Relaxed structures from a DFT study of these cases:
- Au (Fm-3m)
- pseudomorphic Au on Pt(100)

They can include metastable forms and reference structures, such as a clean host or a free molecule. Learned potentials proposed many of the starting structures, and made any amorphous part.

Whole layers (AuPt9, net moment 1.4 μB), relaxed in r2SCAN+rVV10 with the first 2 atoms held:
10
Lattice="2.7759 0 0 0 2.7759 0 0 0 37.7" pbc="T T F"
Pt 0 0 2
Pt 1.388 1.388 3.963
Pt 2.775 2.775 5.909
Pt 1.387 1.387 7.871
Pt 2.774 2.774 9.84
Pt 1.386 1.386 11.806
Pt 2.774 2.774 13.767
Pt 1.386 1.386 15.721
Pt 2.774 2.774 17.683
Au 1.386 1.386 19.768

Whole layers (AuPt9), relaxed in PBEsol with the first 2 atoms held:
10
Lattice="2.7707 0 0 0 2.7707 0 0 0 37.6299" pbc="T T F"
Pt 0 0 1.996
Pt 1.385 1.385 3.955
Pt 0 0 5.9
Pt 1.385 1.385 7.858
Pt 2.77 2.77 9.822
Pt 1.385 1.385 11.784
Pt 2.77 2.77 13.742
Pt 1.385 1.385 15.693
Pt 2.77 2.77 17.646
Au 1.385 1.385 19.711

Whole layers (AuPt9), relaxed in rev-vdW-DF2 with the first 2 atoms held:
10
Lattice="2.7964 0 0 0 2.7964 0 0 0 37.9786" pbc="T T F"
Pt 0 0 2.015
Pt 1.398 1.398 3.992
Pt 0 0 5.954
Pt 1.398 1.398 7.93
Pt 2.796 2.796 9.913
Pt 1.397 1.397 11.893
Pt 2.796 2.796 13.869
Pt 1.397 1.397 15.837
Pt 2.795 2.795 17.81
Au 1.397 1.397 19.91

Whole layers (AuPt9), relaxed in RPBE with the first 2 atoms held:
10
Lattice="2.8235 0 0 0 2.8235 0 0 0 38.3462" pbc="T T F"
Pt 0 0 2.034
Pt 1.412 1.412 4.031
Pt 0 0 6.011
Pt 1.412 1.412 8.006
Pt 2.823 2.823 10.008
Pt 1.411 1.411 12.008
Pt 2.823 2.823 14.003
Pt 1.411 1.411 15.991
Pt 2.823 2.823 17.982
Au 1.411 1.411 20.114

Whole layers (Au2Pt9, net moment 1.3 μB), relaxed in r2SCAN+rVV10 with the first 2 atoms held:
11
Lattice="2.7759 0 0 0 2.7759 0 0 0 37.7" pbc="T T F"
Pt 0 0 2
Pt 1.388 1.388 3.963
Pt 0 0 5.913
Pt 1.388 1.388 7.878
Pt 0 0 9.848
Pt 1.388 1.388 11.814
Pt 0 0 13.775
Pt 1.388 1.388 15.734
Pt 0 0 17.695
Au 1.388 1.388 19.796
Au 0 0 21.972

Whole layers (Au2Pt9), relaxed in PBEsol with the first 2 atoms held:
11
Lattice="2.7707 0 0 0 2.7707 0 0 0 37.6299" pbc="T T F"
Pt 0 0 1.996
Pt 1.385 1.385 3.955
Pt 0 0 5.901
Pt 1.385 1.385 7.859
Pt 0 0 9.823
Pt 1.386 1.386 11.785
Pt 0 0 13.742
Pt 1.386 1.386 15.698
Pt 0 0 17.651
Au 1.386 1.386 19.74
Au 0 0 21.886

Whole layers (Au2Pt9), relaxed in rev-vdW-DF2 with the first 2 atoms held:
11
Lattice="2.7964 0 0 0 2.7964 0 0 0 37.9786" pbc="T T F"
Pt 0 0 2.015
Pt 1.398 1.398 3.992
Pt 0 0 5.955
Pt 1.398 1.398 7.932
Pt 0 0 9.914
Pt 1.398 1.398 11.894
Pt 0 0 13.869
Pt 1.398 1.398 15.843
Pt 0 0 17.816
Au 1.398 1.398 19.931
Au 0 0 22.125

Whole layers (Au2Pt9), relaxed in RPBE with the first 2 atoms held:
11
Lattice="2.8235 0 0 0 2.8235 0 0 0 38.3462" pbc="T T F"
Pt 0 0 2.034
Pt 1.412 1.412 4.031
Pt 0 0 6.012
Pt 1.412 1.412 8.007
Pt 0 0 10.009
Pt 1.412 1.412 12.008
Pt 0 0 14.002
Pt 1.412 1.412 15.995
Pt 0 0 17.986
Au 1.412 1.412 20.136
Au 0 0 22.382

Whole layers (Au3Pt9, net moment 1.4 μB), relaxed in r2SCAN+rVV10 with the first 2 atoms held:
12
Lattice="2.7759 0 0 0 2.7759 0 0 0 37.7" pbc="T T F"
Pt 0 0 2
Pt 1.388 1.388 3.963
Pt 0 0 5.913
Pt 1.388 1.388 7.878
Pt 2.775 2.775 9.847
Pt 1.387 1.387 11.812
Pt 2.775 2.775 13.772
Pt 1.387 1.387 15.731
Pt 2.775 2.775 17.697
Au 1.388 1.388 19.79
Au 2.776 2.776 21.976
Au 1.388 1.388 24.157

Whole layers (Au3Pt9), relaxed in PBEsol with the first 2 atoms held:
12
Lattice="2.7707 0 0 0 2.7707 0 0 0 37.6299" pbc="T T F"
Pt 0 0 1.996
Pt 1.385 1.385 3.955
Pt 2.769 2.769 5.901
Pt 1.382 1.382 7.861
Pt 2.766 2.766 9.825
Pt 1.379 1.379 11.787
Pt 2.763 2.763 13.745
Pt 1.377 1.377 15.701
Pt 2.761 2.761 17.659
Au 1.375 1.375 19.741
Au 2.759 2.759 21.91
Au 1.373 1.373 24.057

Whole layers (Au3Pt9), relaxed in rev-vdW-DF2 with the first 2 atoms held:
12
Lattice="2.7964 0 0 0 2.7964 0 0 0 37.9786" pbc="T T F"
Pt 0 0 2.015
Pt 1.398 1.398 3.992
Pt 0 0 5.955
Pt 1.398 1.398 7.932
Pt 2.796 2.796 9.914
Pt 1.398 1.398 11.893
Pt 2.796 2.796 13.868
Pt 1.398 1.398 15.842
Pt 2.796 2.796 17.82
Au 1.397 1.397 19.928
Au 2.796 2.796 22.133
Au 1.398 1.398 24.33

Whole layers (Au3Pt9), relaxed in RPBE with the first 2 atoms held:
12
Lattice="2.8235 0 0 0 2.8235 0 0 0 38.3462" pbc="T T F"
Pt 0 0 2.034
Pt 1.412 1.412 4.031
Pt 0 0 6.011
Pt 1.412 1.412 8.007
Pt 0 0 10.007
Pt 1.411 1.411 12.006
Pt 2.823 2.823 13.999
Pt 1.411 1.411 15.993
Pt 2.823 2.823 17.988
Au 1.411 1.411 20.13
Au 2.823 2.823 22.384
Au 1.411 1.411 24.634

Whole layers (AuPt9, net moment 1.3 μB), relaxed in r2SCAN+rVV10 with the first 2 atoms held:
10
Lattice="2.7759 0 0 0 2.7759 0 0 0 37.7" pbc="T T F"
Pt 0 0 2
Pt 1.388 1.388 3.963
Pt 2.776 2.776 5.911
Pt 1.387 1.387 7.873
Pt 2.775 2.775 9.839
Pt 1.387 1.387 11.801
Pt 2.775 2.775 13.761
Pt 1.387 1.387 15.718
Au 2.775 2.775 17.808
Pt 1.387 1.387 19.86

Whole layers (AuPt9), relaxed in PBEsol with the first 2 atoms held:
10
Lattice="2.7707 0 0 0 2.7707 0 0 0 37.6299" pbc="T T F"
Pt 0 0 1.996
Pt 1.385 1.385 3.955
Pt 0 0 5.901
Pt 1.385 1.385 7.86
Pt 2.77 2.77 9.822
Pt 1.385 1.385 11.781
Pt 2.77 2.77 13.739
Pt 1.385 1.385 15.691
Au 2.77 2.77 17.768
Pt 1.385 1.385 19.803

Whole layers (AuPt9), relaxed in rev-vdW-DF2 with the first 2 atoms held:
10
Lattice="2.7964 0 0 0 2.7964 0 0 0 37.9786" pbc="T T F"
Pt 0 0 2.015
Pt 1.398 1.398 3.992
Pt 0 0 5.956
Pt 1.398 1.398 7.933
Pt 2.796 2.796 9.912
Pt 1.397 1.397 11.89
Pt 2.796 2.796 13.866
Pt 1.398 1.398 15.837
Au 2.796 2.796 17.943
Pt 1.398 1.398 20.014

Whole layers (AuPt9), relaxed in RPBE with the first 2 atoms held:
10
Lattice="2.8235 0 0 0 2.8235 0 0 0 38.3462" pbc="T T F"
Pt 0 0 2.034
Pt 1.412 1.412 4.031
Pt 0 0 6.013
Pt 1.412 1.412 8.009
Pt 2.823 2.823 10.008
Pt 1.411 1.411 12.005
Pt 2.823 2.823 14
Pt 1.411 1.411 15.988
Au 2.823 2.823 18.13
Pt 1.411 1.411 20.23
